Relaxed structures from a DFT study of interstitial Na in Si (Fd-3m)

They can include metastable forms and reference structures, such as a clean host or a free molecule. Learned potentials proposed many of the starting structures, and made any amorphous part.

A periodic cell (NaSi256, charge +1), relaxed in HSE06:
257
Lattice="-10.8781 10.8781 10.8781 10.8781 -10.8781 10.8781 10.8781 10.8781 -10.8781" pbc="T T T"
Si 9.519 9.522 -9.516
Si 10.876 8.166 -8.151
Si 8.159 10.88 -8.158
Si 9.519 6.801 -6.796
Si 6.802 9.517 -6.8
Si 6.8 14.954 -6.795
Si 10.876 5.438 -5.438
Si 8.159 8.159 -5.438
Si 13.591 8.155 -5.44
Si 5.445 10.877 -5.44
Si 9.518 4.078 -4.079
Si 14.955 4.076 -4.078
Si 6.802 6.797 -4.08
Si 12.234 6.797 -4.078
Si 4.09 9.514 -4.081
Si 9.518 9.519 -4.079
Si 6.802 12.238 -4.079
Si 4.09 14.962 -4.077
Si 2.723 5.434 -2.719
Si 8.16 5.438 -2.72
Si 13.59 5.432 -2.721
Si 5.444 8.155 -2.719
Si 10.877 8.159 -2.721
Si 2.739 10.867 -2.708
Si 8.16 10.879 -2.721
Si 5.445 13.598 -2.719
Si 2.742 16.34 -2.726
Si 4.077 1.361 -1.363
Si 6.797 4.08 -1.364
Si 12.234 4.075 -1.361
Si 17.675 4.076 -1.358
Si 4.078 6.799 -1.362
Si 9.517 6.801 -1.363
Si 14.943 6.785 -1.355
Si 1.362 9.516 -1.357
Si 6.8 9.522 -1.363
Si 12.234 9.517 -1.358
Si 4.09 12.24 -1.355
Si 1.425 15.023 -1.294
Si 2.712 2.718 -0.007
Si 8.157 2.72 -0.007
Si 13.601 2.72 -0.005
Si 0 5.434 0.004
Si 5.438 5.44 -0.004
Si 10.879 5.443 -0.006
Si 16.316 5.435 0.001
Si 2.722 8.156 0.003
Si 8.16 8.166 -0.007
Si 13.593 8.158 0.001
Si 0.011 10.867 0.02
Si 5.444 10.877 0.004
Si 2.742 13.592 0.023
Si -0.007 16.34 0.023
Si 6.794 1.362 1.348
Si 12.242 1.357 1.348
Si 4.065 4.084 1.346
Si 9.516 4.084 1.348
Si 6.794 6.813 1.346
Si 4.079 -1.357 1.36
Si 1.356 1.361 1.358
Si 17.68 1.359 1.358
Si -1.361 4.076 1.362
Si 14.957 4.077 1.36
Si 1.357 6.799 1.359
Si 12.235 6.798 1.36
Si -1.362 9.514 1.371
Si 4.078 9.521 1.36
Si 9.517 9.521 1.358
Si 1.363 12.24 1.371
Si 6.801 12.239 1.362
Si -1.358 14.962 1.372
Si 4.093 14.962 1.374
Si 1.364 17.691 1.374
Si 16.321 -2.72 2.719
Si 2.713 -0.001 2.716
Si 8.147 -0.012 2.7
Si 13.62 0.006 2.696
Si -0.002 2.718 2.72
Si 5.415 2.714 2.696
Si 10.889 2.731 2.699
Si 16.322 2.72 2.716
Si -2.718 5.432 2.726
Si 2.715 5.44 2.719
Si 13.599 5.441 2.717
Si 8.164 5.462 2.697
Si 0 8.155 2.725
Si 5.438 8.163 2.719
Si 10.878 8.164 2.716
Si -2.721 10.877 2.726
Si 2.722 10.877 2.725
Si 8.159 10.879 2.72
Si 0 13.599 2.726
Si 5.446 13.596 2.727
Si -2.721 16.321 2.725
Si 2.72 16.318 2.724
Si 12.303 -1.426 4.014
Si 9.518 1.36 4.023
Si 6.732 4.145 4.014
Si 4.079 -4.079 4.082
Si 1.358 -1.356 4.083
Si 6.796 -1.362 4.076
Si -1.36 1.36 4.08
Si 4.067 1.362 4.075
Si 14.968 1.357 4.075
Si 1.355 4.081 4.078
Si 12.24 4.082 4.077
Si -1.361 6.797 4.082
Si 4.065 6.813 4.075
Si 9.516 6.81 4.075
Si -4.081 9.517 4.083
Si 1.355 9.522 4.081
Si 6.797 9.522 4.078
Si 12.233 9.52 4.083
Si -1.36 12.238 4.083
Si 4.08 12.239 4.082
Si -4.076 14.953 4.081
Si 1.361 14.959 4.083
Si 8.147 -2.739 5.427
Si 13.62 -2.743 5.445
Si 10.963 -0.085 5.354
Si -0.002 0.001 5.44
Si 5.419 -0.012 5.427
Si -2.718 2.718 5.44
Si 2.712 2.72 5.438
Si 13.617 2.731 5.427
Si 8.073 2.804 5.354
Si -5.434 5.443 5.438
Si -0.002 5.439 5.441
Si 5.415 5.462 5.445
Si 10.889 5.459 5.428
Si -2.719 8.159 5.44
Si 2.712 8.166 5.441
Si 8.157 8.165 5.438
Si -5.439 10.879 5.44
Si -0.002 10.879 5.441
Si 5.439 10.879 5.44
Si -2.719 13.596 5.441
Si 2.718 13.596 5.44
Si -5.432 16.31 5.441
Si 5.435 16.312 5.438
Si 6.794 -4.091 6.801
Si 12.242 -4.091 6.796
Si 4.067 -1.364 6.801
Si 9.518 -1.415 6.799
Si 1.356 1.36 6.799
Si 6.742 1.36 6.799
Na 9.518 1.36 6.799
Si 12.293 1.36 6.799
Si -1.36 4.078 6.799
Si 4.067 4.084 6.797
Si 9.518 4.135 6.799
Si -4.077 6.801 6.8
Si 1.356 6.801 6.798
Si 6.794 6.811 6.797
Si 12.242 6.81 6.801
Si -6.798 9.521 6.8
Si -1.36 9.519 6.799
Si 4.077 9.522 6.798
Si 9.518 9.522 6.799
Si -4.079 12.238 6.799
Si 1.358 12.238 6.799
Si 6.799 12.238 6.799
Si -6.797 14.954 6.798
Si 8.157 -5.446 8.159
Si 5.415 -2.743 8.153
Si 10.889 -2.739 8.17
Si 8.073 -0.085 8.243
Si 2.712 -0.001 8.159
Si -0.002 2.718 8.157
Si 5.419 2.731 8.17
Si 10.963 2.804 8.243
Si -2.719 5.438 8.157
Si 2.713 5.443 8.159
Si 8.147 5.459 8.17
Si -5.432 8.166 8.157
Si -0.002 8.159 8.158
Si 5.435 8.164 8.159
Si 10.878 8.165 8.159
Si -2.719 10.879 8.157
Si 2.718 10.88 8.158
Si 8.159 10.88 8.157
Si -5.439 13.596 8.158
Si -0.002 13.596 8.157
Si 5.439 13.597 8.157
Si 9.518 -9.518 9.518
Si 12.234 -6.8 9.514
Si 9.516 -4.091 9.523
Si -1.36 1.36 9.518
Si 4.067 1.358 9.523
Si -4.076 4.08 9.52
Si 1.358 4.075 9.515
Si 6.796 4.082 9.521
Si -6.786 6.813 9.523
Si -1.359 6.797 9.515
Si 4.079 6.798 9.516
Si 9.52 6.811 9.523
Si -9.518 9.522 9.52
Si -4.076 9.522 9.517
Si 1.36 9.517 9.515
Si 6.802 9.52 9.514
Si -1.36 12.238 9.515
Si 4.081 12.237 9.515
Si 6.733 -1.425 9.584
Si 9.518 1.36 9.574
Si 10.876 -10.877 10.878
Si 8.16 -8.159 10.878
Si 8.164 -2.742 10.901
Si -0.001 0.001 10.878
Si 5.416 0.006 10.901
Si -2.719 2.718 10.878
Si 2.714 2.72 10.882
Si 8.146 2.731 10.898
Si -5.436 5.44 10.879
Si -0.002 5.432 10.871
Si 5.436 5.442 10.881
Si -8.158 8.163 10.879
Si -2.721 8.155 10.873
Si 2.72 8.158 10.874
Si 8.157 8.164 10.882
Si -5.443 10.877 10.873
Si 0 10.877 10.872
Si 5.446 10.88 10.871
Si 1.356 1.359 12.24
Si 6.794 1.358 12.25
Si -1.36 4.076 12.236
Si 4.079 4.077 12.237
Si -4.077 6.799 12.238
Si 1.364 6.785 12.224
Si 6.801 6.799 12.238
Si -1.358 9.513 12.226
Si 4.093 9.514 12.224
Si 6.794 -4.093 12.251
Si 4.065 -1.364 12.252
Si 5.438 -2.72 13.602
Si 2.712 0.002 13.605
Si -0.002 2.719 13.598
Si 5.435 2.72 13.603
Si -2.721 5.434 13.594
Si 2.72 5.435 13.597
Si -0.007 8.135 13.575
Si -5.442 8.156 13.595
Si 4.078 -4.08 14.96
Si -1.36 1.36 14.958
Si 4.077 1.359 14.961
Si -4.076 4.078 14.961
Si 1.361 4.075 14.956
Si -1.358 6.787 14.953
Si 4.093 6.785 14.953
Si 2.723 -2.714 16.316
Si -0.002 0.002 16.318
Si -2.719 2.718 16.318
Si 2.718 2.719 16.319
Si 0 5.432 16.316
Si 1.358 1.36 17.677
Si -1.36 4.076 17.677
Si 2.719 0.001 19.035
Si -0.002 2.718 19.035

A periodic cell (NaSi256, charge +1), relaxed in DD-r2SCAN (8.5% exact exchange):
257
Lattice="-10.8755 10.8755 10.8755 10.8755 -10.8755 10.8755 10.8755 10.8755 -10.8755" pbc="T T T"
Si 9.516 9.519 -9.514
Si 8.157 10.877 -8.156
Si 10.873 8.164 -8.15
Si 9.516 6.799 -6.794
Si 6.8 9.515 -6.799
Si 6.798 14.95 -6.794
Si 10.873 5.437 -5.437
Si 8.157 8.157 -5.437
Si 13.588 8.153 -5.439
Si 5.444 10.875 -5.439
Si 9.515 4.078 -4.079
Si 6.8 6.795 -4.08
Si 12.231 6.795 -4.078
Si 4.089 9.512 -4.081
Si 9.515 9.517 -4.079
Si 6.8 12.235 -4.079
Si 4.089 14.959 -4.076
Si 2.722 5.432 -2.718
Si 8.157 5.437 -2.72
Si 13.587 5.431 -2.721
Si 5.443 8.153 -2.718
Si 10.874 8.157 -2.721
Si 2.738 10.864 -2.708
Si 8.158 10.877 -2.72
Si 5.444 13.595 -2.718
Si 2.741 16.336 -2.725
Si 6.795 4.08 -1.364
Si 12.231 4.075 -1.361
Si 17.671 4.075 -1.358
Si 4.077 6.798 -1.362
Si 9.515 6.799 -1.363
Si 14.939 6.783 -1.355
Si 1.361 9.514 -1.357
Si 6.798 9.52 -1.363
Si 12.23 9.515 -1.358
Si 4.089 12.237 -1.355
Si 1.424 15.019 -1.295
Si 2.711 2.717 -0.007
Si 8.155 2.72 -0.007
Si 13.598 2.72 -0.006
Si 0 5.432 0.004
Si 5.436 5.439 -0.004
Si 10.876 5.442 -0.006
Si 16.312 5.434 0.001
Si 2.721 8.154 0.002
Si 8.158 8.164 -0.007
Si 13.59 8.156 0.001
Si 0.011 10.864 0.02
Si 5.443 10.875 0.004
Si 2.741 13.589 0.023
Si -0.006 16.336 0.023
Si 6.792 1.362 1.348
Si 12.239 1.357 1.348
Si 4.064 4.083 1.345
Si 9.513 4.083 1.348
Si 6.792 6.811 1.345
Si 4.078 -1.357 1.36
Si 1.356 1.361 1.357
Si 17.675 1.359 1.357
Si -1.361 4.075 1.361
Si 14.953 4.076 1.36
Si 1.356 6.798 1.359
Si 12.232 6.797 1.36
Si -1.362 9.512 1.371
Si 4.077 9.519 1.359
Si 9.514 9.519 1.357
Si 1.363 12.237 1.371
Si 6.8 12.236 1.361
Si -1.358 14.959 1.371
Si 4.091 14.959 1.373
Si 1.363 17.687 1.373
Si 16.317 -2.72 2.718
Si 2.713 -0.001 2.715
Si 8.145 -0.011 2.699
Si 13.617 0.006 2.696
Si -0.002 2.718 2.719
Si 5.414 2.713 2.696
Si 10.886 2.73 2.699
Si 16.318 2.72 2.715
Si -2.718 5.431 2.726
Si 2.714 5.439 2.718
Si 13.596 5.44 2.716
Si 8.162 5.461 2.696
Si 0 8.153 2.724
Si 5.436 8.161 2.718
Si 10.876 8.162 2.715
Si -2.72 10.875 2.725
Si 2.722 10.875 2.724
Si 8.157 10.877 2.719
Si 0 13.595 2.725
Si 5.444 13.593 2.726
Si -2.72 16.317 2.724
Si 2.719 16.314 2.723
Si 12.299 -1.424 4.013
Si 9.515 1.359 4.022
Si 6.732 4.143 4.013
Si 4.078 -4.078 4.081
Si 1.358 -1.356 4.082
Si 6.794 -1.362 4.076
Si -1.36 1.36 4.079
Si 4.066 1.362 4.073
Si 14.965 1.357 4.073
Si 1.355 4.08 4.077
Si 12.237 4.081 4.076
Si -1.361 6.795 4.081
Si 4.064 6.811 4.073
Si 9.513 6.809 4.073
Si -4.08 9.515 4.082
Si 1.355 9.52 4.079
Si 6.795 9.52 4.077
Si 12.231 9.517 4.082
Si -1.36 12.235 4.082
Si 4.08 12.236 4.081
Si -4.075 14.95 4.079
Si 1.36 14.955 4.082
Si 8.145 -2.739 5.426
Si 13.617 -2.742 5.443
Si 10.96 -0.085 5.352
Si -0.002 0.001 5.439
Si 5.417 -0.011 5.426
Si -2.718 2.718 5.439
Si 2.711 2.72 5.437
Si 13.614 2.73 5.426
Si 8.071 2.804 5.352
Si -5.433 5.442 5.437
Si -0.002 5.437 5.439
Si 5.414 5.461 5.443
Si 10.886 5.458 5.426
Si -2.718 8.157 5.439
Si 2.711 8.164 5.439
Si 8.155 8.163 5.437
Si -5.438 10.877 5.439
Si -0.002 10.877 5.439
Si 5.438 10.877 5.439
Si -2.718 13.593 5.439
Si 2.718 13.593 5.439
Si -5.431 16.306 5.439
Si 5.433 16.308 5.437
Si 6.792 -4.09 6.799
Si 12.239 -4.09 6.795
Si 4.066 -1.364 6.799
Si 9.515 -1.415 6.797
Si 1.355 1.36 6.797
Si 6.74 1.36 6.797
Na 9.515 1.36 6.797
Si 12.29 1.36 6.797
Si -1.36 4.078 6.797
Si 4.066 4.083 6.795
Si 9.515 4.135 6.797
Si -4.076 6.799 6.798
Si 1.356 6.799 6.796
Si 6.792 6.809 6.795
Si 12.239 6.809 6.799
Si -6.796 9.519 6.798
Si -1.36 9.517 6.797
Si 4.076 9.519 6.796
Si 9.515 9.52 6.797
Si -4.078 12.235 6.797
Si 1.358 12.235 6.797
Si 6.797 12.235 6.797
Si -6.796 14.951 6.796
Si 4.076 14.951 6.798
Si 8.155 -5.444 8.157
Si 5.414 -2.742 8.151
Si 10.886 -2.739 8.168
Si 8.071 -0.085 8.241
Si 2.711 -0.001 8.157
Si -0.002 2.718 8.155
Si 5.417 2.73 8.168
Si 10.96 2.804 8.241
Si -2.719 5.437 8.155
Si 2.713 5.442 8.157
Si 8.145 5.458 8.168
Si -5.431 8.164 8.155
Si -0.002 8.157 8.155
Si 5.433 8.162 8.157
Si 10.876 8.163 8.157
Si -2.718 10.877 8.155
Si 2.718 10.877 8.155
Si 8.157 10.877 8.155
Si -5.438 13.593 8.155
Si -0.002 13.593 8.155
Si 5.438 13.594 8.155
Si 9.515 -9.516 9.515
Si 12.231 -6.798 9.512
Si 9.513 -4.09 9.52
Si -1.36 1.36 9.515
Si 4.066 1.357 9.52
Si -4.075 4.08 9.517
Si 1.358 4.075 9.512
Si 6.794 4.081 9.518
Si -6.784 6.811 9.521
Si -1.359 6.795 9.513
Si 4.078 6.797 9.513
Si 9.518 6.809 9.52
Si -9.515 9.52 9.517
Si -4.075 9.52 9.515
Si 1.36 9.515 9.512
Si 6.8 9.517 9.512
Si -6.8 12.236 9.513
Si -1.36 12.235 9.512
Si 4.08 12.234 9.513
Si 6.732 -1.424 9.581
Si 9.515 1.36 9.572
Si 10.873 -10.874 10.875
Si 8.157 -8.157 10.875
Si 8.162 -2.742 10.898
Si -0.002 0.002 10.875
Si 5.414 0.006 10.898
Si -2.719 2.717 10.875
Si 2.713 2.72 10.879
Si 8.145 2.73 10.895
Si -5.434 5.439 10.876
Si -0.003 5.431 10.868
Si 5.435 5.44 10.878
Si -8.156 8.161 10.876
Si -2.72 8.153 10.87
Si 2.719 8.156 10.871
Si 8.155 8.162 10.879
Si -5.442 10.875 10.87
Si 0 10.875 10.869
Si 5.444 10.878 10.868
Si 6.792 -4.092 12.249
Si 4.064 -1.364 12.249
Si 1.356 1.359 12.237
Si 6.792 1.357 12.246
Si -1.359 4.075 12.233
Si 4.078 4.076 12.234
Si -4.076 6.798 12.235
Si 1.363 6.783 12.221
Si 6.799 6.797 12.234
Si -1.358 9.512 12.223
Si 4.091 9.511 12.221
Si 5.436 -2.72 13.598
Si 2.711 0.002 13.601
Si -0.002 2.718 13.595
Si 5.433 2.72 13.6
Si -2.72 5.432 13.59
Si 2.719 5.434 13.593
Si -0.006 8.134 13.571
Si -5.441 8.154 13.592
Si -1.358 6.786 14.949
Si 4.091 6.783 14.949
Si 4.077 -4.079 14.956
Si -1.36 1.36 14.954
Si 4.076 1.359 14.957
Si -4.075 4.077 14.957
Si 1.36 4.075 14.952
Si 2.722 -2.713 16.312
Si -0.002 0.002 16.314
Si -2.718 2.717 16.314
Si 2.718 2.718 16.315
Si 0 5.431 16.312
Si 1.358 1.36 17.673
Si -1.36 4.075 17.673
Si 2.718 0.001 19.031
Si -0.002 2.717 19.031

A periodic cell (NaSi256, charge +1), relaxed in r2SCAN:
257
Lattice="-10.8885 10.8885 10.8885 10.8885 -10.8885 10.8885 10.8885 10.8885 -10.8885" pbc="T T T"
Si 9.528 9.531 -9.526
Si 10.886 8.174 -8.159
Si 8.167 10.89 -8.166
Si 9.528 6.807 -6.802
Si 6.809 9.526 -6.807
Si 6.806 14.968 -6.802
Si 10.886 5.444 -5.443
Si 8.167 8.167 -5.443
Si 13.604 8.163 -5.445
Si 5.45 10.888 -5.445
Si 9.527 4.083 -4.083
Si 6.808 6.803 -4.084
Si 12.246 6.803 -4.082
Si 4.094 9.523 -4.086
Si 9.527 9.528 -4.083
Si 6.808 12.25 -4.083
Si 4.094 14.976 -4.081
Si 2.725 5.439 -2.722
Si 8.167 5.444 -2.723
Si 13.603 5.437 -2.724
Si 5.449 8.163 -2.722
Si 10.887 8.167 -2.724
Si 2.742 10.877 -2.711
Si 8.167 10.89 -2.724
Si 5.45 13.612 -2.721
Si 2.745 16.356 -2.728
Si 6.803 4.085 -1.365
Si 12.245 4.079 -1.362
Si 17.692 4.079 -1.36
Si 4.082 6.806 -1.364
Si 9.526 6.807 -1.364
Si 14.957 6.791 -1.357
Si 1.363 9.525 -1.359
Si 6.806 9.531 -1.365
Si 12.245 9.526 -1.36
Si 4.094 12.252 -1.357
Si 1.426 15.037 -1.296
Si 2.714 2.72 -0.007
Si 8.165 2.723 -0.007
Si 13.614 2.723 -0.006
Si 0 5.439 0.004
Si 5.443 5.445 -0.004
Si 10.889 5.448 -0.006
Si 16.331 5.44 0.001
Si 2.724 8.164 0.002
Si 8.168 8.174 -0.007
Si 13.606 8.166 0.001
Si 0.011 10.877 0.02
Si 5.449 10.888 0.004
Si 2.745 13.605 0.023
Si -0.006 16.356 0.023
Si 6.8 1.363 1.349
Si 12.254 1.359 1.349
Si 4.069 4.088 1.347
Si 9.525 4.088 1.349
Si 6.8 6.819 1.347
Si 4.083 -1.358 1.361
Si 1.357 1.362 1.359
Si 17.696 1.36 1.359
Si -1.363 4.08 1.363
Si 14.971 4.081 1.361
Si 1.358 6.806 1.36
Si 12.246 6.805 1.361
Si -1.364 9.523 1.373
Si 4.082 9.53 1.36
Si 9.526 9.531 1.359
Si 1.365 12.252 1.373
Si 6.808 12.251 1.363
Si -1.36 14.976 1.373
Si 4.096 14.977 1.375
Si 1.365 17.708 1.375
Si 16.336 -2.723 2.721
Si 2.716 -0.001 2.718
Si 8.154 -0.011 2.702
Si 13.633 0.006 2.699
Si -0.002 2.721 2.722
Si 5.42 2.717 2.699
Si 10.899 2.734 2.702
Si 16.338 2.723 2.718
Si -2.721 5.437 2.729
Si 2.717 5.445 2.721
Si 13.612 5.447 2.719
Si 8.171 5.468 2.699
Si 0 8.163 2.727
Si 5.443 8.171 2.721
Si 10.889 8.172 2.718
Si -2.724 10.888 2.729
Si 2.725 10.888 2.727
Si 8.167 10.89 2.722
Si 0 13.612 2.729
Si 5.451 13.609 2.729
Si -2.724 16.337 2.727
Si 2.722 16.334 2.726
Si 12.315 -1.427 4.017
Si 9.527 1.361 4.026
Si 6.739 4.149 4.017
Si 4.083 -4.083 4.086
Si 1.359 -1.357 4.087
Si 6.802 -1.364 4.08
Si -1.362 1.361 4.084
Si 4.071 1.363 4.078
Si 14.983 1.359 4.078
Si 1.356 4.085 4.082
Si 12.251 4.086 4.08
Si -1.363 6.803 4.086
Si 4.069 6.819 4.078
Si 9.525 6.817 4.078
Si -4.085 9.526 4.087
Si 1.357 9.531 4.084
Si 6.803 9.531 4.082
Si 12.245 9.529 4.087
Si -1.362 12.25 4.086
Si 4.085 12.251 4.086
Si -4.08 14.968 4.084
Si 1.362 14.973 4.087
Si 8.154 -2.742 5.433
Si 13.633 -2.745 5.45
Si 10.974 -0.086 5.358
Si -0.002 0.001 5.445
Si 5.423 -0.011 5.433
Si -2.721 2.721 5.445
Si 2.715 2.723 5.443
Si 13.63 2.734 5.433
Si 8.08 2.808 5.358
Si -5.439 5.448 5.443
Si -0.002 5.444 5.445
Si 5.42 5.468 5.45
Si 10.899 5.465 5.432
Si -2.721 8.167 5.445
Si 2.714 8.174 5.446
Si 8.165 8.173 5.443
Si -5.444 10.89 5.445
Si -0.002 10.89 5.446
Si 5.444 10.89 5.445
Si -2.722 13.609 5.446
Si 2.721 13.609 5.445
Si -5.438 16.326 5.446
Si 5.44 16.327 5.443
Si 6.8 -4.095 6.807
Si 12.254 -4.095 6.803
Si 4.071 -1.366 6.807
Si 9.527 -1.418 6.805
Si 1.357 1.361 6.805
Si 6.748 1.361 6.805
Na 9.527 1.361 6.805
Si 12.306 1.361 6.805
Si -1.362 4.083 6.805
Si 4.071 4.088 6.803
Si 9.527 4.14 6.805
Si -4.081 6.807 6.806
Si 1.357 6.807 6.804
Si 6.8 6.817 6.803
Si 12.254 6.817 6.807
Si -6.804 9.531 6.806
Si -1.362 9.528 6.805
Si 4.08 9.531 6.804
Si 9.527 9.531 6.805
Si -4.083 12.25 6.805
Si 1.36 12.25 6.805
Si 6.805 12.25 6.805
Si -6.804 14.969 6.804
Si 4.08 14.969 6.806
Si 8.165 -5.451 8.167
Si 5.42 -2.745 8.16
Si 10.899 -2.742 8.178
Si 2.715 -0.001 8.167
Si -0.002 2.721 8.165
Si 5.423 2.734 8.178
Si -2.722 5.444 8.165
Si 2.716 5.448 8.167
Si 8.154 5.465 8.178
Si -5.438 8.174 8.164
Si -0.002 8.167 8.165
Si 5.44 8.172 8.167
Si 10.889 8.173 8.167
Si -2.722 10.89 8.164
Si 2.721 10.89 8.165
Si 8.167 10.89 8.165
Si -5.444 13.609 8.165
Si -0.002 13.609 8.164
Si 5.444 13.61 8.165
Si 8.08 -0.086 8.252
Si 10.974 2.808 8.252
Si 9.527 -9.527 9.526
Si 12.245 -6.806 9.523
Si 9.525 -4.095 9.532
Si -1.362 1.361 9.526
Si 4.071 1.359 9.532
Si -4.08 4.085 9.529
Si 1.359 4.079 9.523
Si 6.802 4.086 9.53
Si -6.792 6.819 9.532
Si -1.361 6.803 9.524
Si 4.083 6.805 9.525
Si 9.529 6.817 9.532
Si -9.527 9.531 9.529
Si -4.08 9.531 9.526
Si 1.362 9.526 9.523
Si 6.808 9.529 9.523
Si -1.362 12.25 9.524
Si 4.085 12.249 9.524
Si -6.808 12.251 9.524
Si 6.739 -1.427 9.593
Si 9.527 1.361 9.584
Si 10.886 -10.887 10.888
Si 8.167 -8.167 10.888
Si 8.171 -2.745 10.912
Si -0.002 0.002 10.888
Si 5.42 0.006 10.912
Si -2.722 2.721 10.888
Si 2.716 2.723 10.892
Si 8.154 2.734 10.908
Si -5.441 5.445 10.889
Si -0.003 5.437 10.881
Si 5.441 5.447 10.891
Si -8.166 8.171 10.889
Si -2.724 8.163 10.883
Si 2.722 8.166 10.884
Si 8.165 8.172 10.892
Si -5.449 10.888 10.883
Si 0 10.888 10.881
Si 5.451 10.89 10.881
Si -1.361 4.08 12.247
Si 4.083 4.081 12.249
Si -4.081 6.806 12.25
Si 1.365 6.791 12.235
Si 6.807 6.805 12.249
Si -1.36 9.523 12.238
Si 4.096 9.523 12.235
Si 6.8 -4.097 12.263
Si 4.069 -1.366 12.263
Si 1.357 1.36 12.251
Si 6.8 1.359 12.261
Si 5.443 -2.723 13.615
Si 2.714 0.002 13.618
Si -0.002 2.721 13.611
Si 5.44 2.723 13.616
Si -2.724 5.439 13.606
Si 2.722 5.44 13.609
Si -0.006 8.143 13.587
Si -5.447 8.164 13.608
Si 4.082 -4.084 14.974
Si -1.362 1.361 14.972
Si 4.08 1.36 14.975
Si -4.08 4.082 14.975
Si 1.362 4.079 14.97
Si -1.36 6.794 14.967
Si 4.096 6.791 14.967
Si 2.725 -2.717 16.332
Si -0.002 0.002 16.334
Si -2.722 2.721 16.334
Si 2.721 2.721 16.334
Si 0 5.438 16.332
Si 1.36 1.361 17.694
Si -1.362 4.08 17.694
Si 2.721 0.001 19.053
Si -0.002 2.721 19.053
